Relaxed structures: P21 HfZrO4(001) [ferroelectric hafnia (100)] on Fm-3m MgS(100)

1 cell of HfZrO4(001) on 2 of MgS(100), with [010] along [001]; the film is strained by +2.8% and +2.4% in the plane and −1.6% along its normal. The learned potential PET-MAD placed the film on the substrate, for up to three pairs of terminations. DFT then relaxed up to 6 Å on each side of the interface, with the rest of the substrate held and the rest of the film rigid, and the same atoms of each slab alone.

The interface (8 Hf, 14 Mg, 32 O, 14 S and 8 Zr atoms), relaxed in r2SCAN+rVV10:
76
Lattice="3.6629 3.6629 0 -3.6629 3.6629 0 0 0 51.2" pbc="T T F"
S -1.833 5.491 6.83
S 1.83 5.491 6.83
Mg -0.003 3.662 7.013
Mg 3.66 3.662 7.013
Mg 1.831 1.831 9.441
Mg 1.831 5.494 9.441
S -0.001 3.66 9.521
S -0.001 7.323 9.521
Mg 0 0 12.085
S -1.831 1.832 12.085
S 1.831 1.831 12.085
Mg 0 3.663 12.085
S 0 0 14.675
Mg -1.831 1.831 14.675
Mg 1.831 1.831 14.675
S 0 3.663 14.675
Mg 0 0 17.265
S -1.831 1.831 17.265
S 1.831 1.831 17.265
Mg 0 3.663 17.265
S 0.001 7.313 19.829
Mg -1.803 1.839 19.881
Mg 1.816 1.831 19.896
S 0.008 3.684 19.867
Mg -0.002 7.281 22.33
Mg 0.015 3.73 22.448
S 1.768 1.825 22.525
S -1.798 1.857 22.503
O 3.475 3.617 24.264
O -0.099 3.73 24.442
Hf -0.36 1.776 25.06
Hf -0.354 5.538 25.312
O -2.083 2.181 25.98
O 1.373 1.883 26.154
O 3.23 3.728 26.73
O -0.258 4.216 27.072
Zr -2.247 3.782 27.665
Zr 1.531 3.759 27.939
O -1.575 2.041 28.544
O 1.597 1.836 28.927
O 3.47 3.652 29.263
O 0.266 3.913 29.707
Hf -0.281 1.875 30.241
Hf -0.405 5.663 30.561
O -2.039 2.547 31.094
O 1.356 2.082 31.591
O 3.195 3.906 31.769
O -0.218 4.423 32.282
Zr -2.236 3.821 32.825
Zr 1.532 3.716 33.139
O -1.524 2.079 33.682
O 1.618 1.824 34.194
O 3.457 3.646 34.373
O 0.266 3.914 34.87
Hf -0.282 1.876 35.403
Hf -0.406 5.664 35.724
O -2.039 2.548 36.256
O 1.355 2.082 36.754
O 3.194 3.907 36.931
O -0.219 4.423 37.444
Zr -2.237 3.822 37.987
Zr 1.532 3.717 38.301
O -1.524 2.08 38.845
O 1.616 1.842 39.289
O 3.445 3.662 39.636
O 0.195 3.901 40.013
Hf -0.279 1.924 40.593
Hf -0.386 5.65 40.895
O -2.055 2.348 41.489
O 1.414 2.04 41.794
O 3.268 3.811 42.361
O -0.281 4.159 42.605
Zr -2.164 3.813 43.293
Zr 1.5 3.72 43.416
O 1.588 5.677 44.179
O 1.445 1.965 44.356

The strained slab of P21 HfZrO4(001) [ferroelectric hafnia (100)] alone (8 Hf, 32 O and 8 Zr atoms), relaxed in r2SCAN+rVV10:
48
Lattice="3.6629 3.6629 0 -3.6629 3.6629 0 0 0 33.6" pbc="T T F"
O -0.322 6.811 6.705
O -0.293 3.238 6.923
Hf -0.322 1.257 7.586
Hf -0.297 5.039 7.764
O 1.441 1.485 8.539
O 1.599 5.212 8.509
O 3.326 3.444 9.299
O -0.264 3.914 9.615
Zr -2.226 3.809 10.272
Zr 1.594 3.845 10.429
O -1.577 2.046 11.102
O 1.618 1.869 11.431
O 3.484 3.701 11.826
O 0.3 3.956 12.251
Hf -0.248 1.918 12.784
Hf -0.372 5.706 13.105
O -2.005 2.59 13.637
O 1.389 2.124 14.134
O 3.228 3.948 14.312
O -0.185 4.465 14.825
Zr -2.203 3.863 15.368
Zr 1.566 3.758 15.682
O -1.49 2.121 16.226
O 1.652 1.866 16.738
O 3.491 3.688 16.916
O 0.299 3.956 17.413
Hf -0.249 1.918 17.947
Hf -0.372 5.707 18.267
O -2.006 2.591 18.8
O 1.388 2.125 19.297
O 3.228 3.949 19.475
O -0.186 4.466 19.988
Zr -2.204 3.864 20.531
Zr 1.565 3.759 20.845
O -1.491 2.122 21.388
O 1.65 1.884 21.832
O 3.478 3.704 22.179
O 0.228 3.943 22.556
Hf -0.246 1.966 23.137
Hf -0.352 5.692 23.439
O -2.021 2.39 24.032
O 1.447 2.082 24.337
O 3.301 3.853 24.905
O -0.247 4.202 25.149
Zr -2.131 3.855 25.837
Zr 1.534 3.763 25.959
O -2.041 2.057 26.722
O 1.479 2.008 26.899

The interface (8 Hf, 14 Mg, 32 O, 14 S and 8 Zr atoms), relaxed in r2SCAN+rVV10:
76
Lattice="3.6629 3.6629 0 -3.6629 3.6629 0 0 0 51.2" pbc="T T F"
S -1.833 5.491 6.826
S 1.83 5.491 6.826
Mg -0.003 3.662 7.01
Mg 3.66 3.662 7.01
Mg 1.831 1.831 9.438
Mg 1.831 5.494 9.438
S -0.001 3.66 9.518
S -0.001 7.323 9.518
Mg 0 0 12.082
S -1.831 1.832 12.082
S 1.831 1.831 12.082
Mg 0 3.663 12.082
S 0 0 14.672
Mg -1.831 1.831 14.672
Mg 1.831 1.831 14.672
S 0 3.663 14.672
Mg 0 0 17.262
S -1.831 1.831 17.262
S 1.831 1.831 17.262
Mg 0 3.663 17.262
S 3.652 3.654 19.826
Mg -1.826 1.844 19.875
S 0.011 3.665 19.861
Mg -1.838 5.479 19.889
Mg 3.627 3.643 22.332
Mg 0.04 3.669 22.439
S -1.808 1.829 22.482
S -1.852 5.427 22.529
O -0.034 7.069 24.264
O 0.04 3.532 24.429
Zr -1.894 3.182 25.102
Zr 1.853 3.174 25.282
O 2.218 5.093 25.968
O -1.828 4.936 26.205
O 0.049 6.741 26.733
O 0.424 3.29 27.058
Hf 0.025 1.285 27.645
Hf -0.035 5.061 27.951
O -1.722 1.898 28.53
O -1.955 5.13 28.911
O -0.116 6.974 29.243
O 0.123 3.823 29.695
Zr -1.895 3.222 30.237
Zr 1.874 3.117 30.552
O -1.183 1.48 31.095
O -1.704 4.888 31.607
O 0.135 6.71 31.785
O 0.606 3.315 32.282
Hf 0.059 1.277 32.816
Hf -0.065 5.065 33.136
O -1.699 1.949 33.669
O -1.967 5.146 34.166
O -0.128 6.971 34.344
O 0.122 3.824 34.857
Zr -1.896 3.223 35.4
Zr 1.873 3.117 35.714
O -1.183 1.481 36.257
O -1.705 4.889 36.77
O 0.134 6.71 36.948
O 0.606 3.316 37.445
Hf 0.058 1.278 37.978
Hf -0.066 5.066 38.299
O -1.699 1.95 38.832
O -1.944 5.133 39.255
O -0.12 6.943 39.649
O 0.062 3.726 39.979
Zr -1.802 3.241 40.649
Zr 1.825 3.087 40.812
O 1.901 5.054 41.481
O -2.198 4.976 41.778
O -0.44 3.248 42.582
O -0.515 6.764 42.558
Hf -0.629 1.358 43.332
Hf -0.734 4.994 43.501
O 1.232 5.028 44.187
O 1.148 1.332 44.38

The strained slab of P21 HfZrO4(001) [ferroelectric hafnia (100)] alone (8 Hf, 32 O and 8 Zr atoms), relaxed in r2SCAN+rVV10:
48
Lattice="3.6629 3.6629 0 -3.6629 3.6629 0 0 0 33.6" pbc="T T F"
O -2.987 3.2 6.704
O 0.607 3.306 6.847
Zr 2.569 3.194 7.605
Zr -1.17 3.264 7.722
O -1.183 1.366 8.411
O -1.471 5.099 8.66
O 0.293 6.825 9.301
O 0.18 3.292 9.559
Hf 0.031 1.324 10.207
Hf -0.047 5.109 10.454
O -1.726 1.803 11.066
O -1.946 5.157 11.425
O -0.097 6.956 11.782
O 0.122 3.812 12.217
Zr -1.896 3.211 12.76
Zr 1.873 3.106 13.074
O -1.183 1.469 13.618
O -1.705 4.877 14.13
O 0.134 6.698 14.308
O 0.606 3.304 14.805
Hf 0.058 1.266 15.339
Hf -0.066 5.054 15.659
O -1.699 1.938 16.192
O -1.968 5.135 16.689
O -0.129 6.959 16.867
O 0.121 3.813 17.38
Zr -1.897 3.212 17.923
Zr 1.872 3.106 18.237
O -1.184 1.47 18.78
O -1.706 4.877 19.292
O 0.134 6.699 19.471
O 0.605 3.304 19.968
Hf 0.057 1.267 20.501
Hf -0.067 5.055 20.822
O -1.7 1.939 21.354
O -1.945 5.122 21.778
O -0.121 6.932 22.172
O 0.062 3.715 22.502
Zr -1.803 3.23 23.172
Zr 1.824 3.076 23.334
O 1.9 5.043 24.004
O -2.199 4.965 24.301
O -0.441 3.237 25.105
O -0.516 6.753 25.08
Hf -0.63 1.347 25.855
Hf -0.735 4.983 26.024
O 1.232 5.016 26.709
O 1.148 1.32 26.903
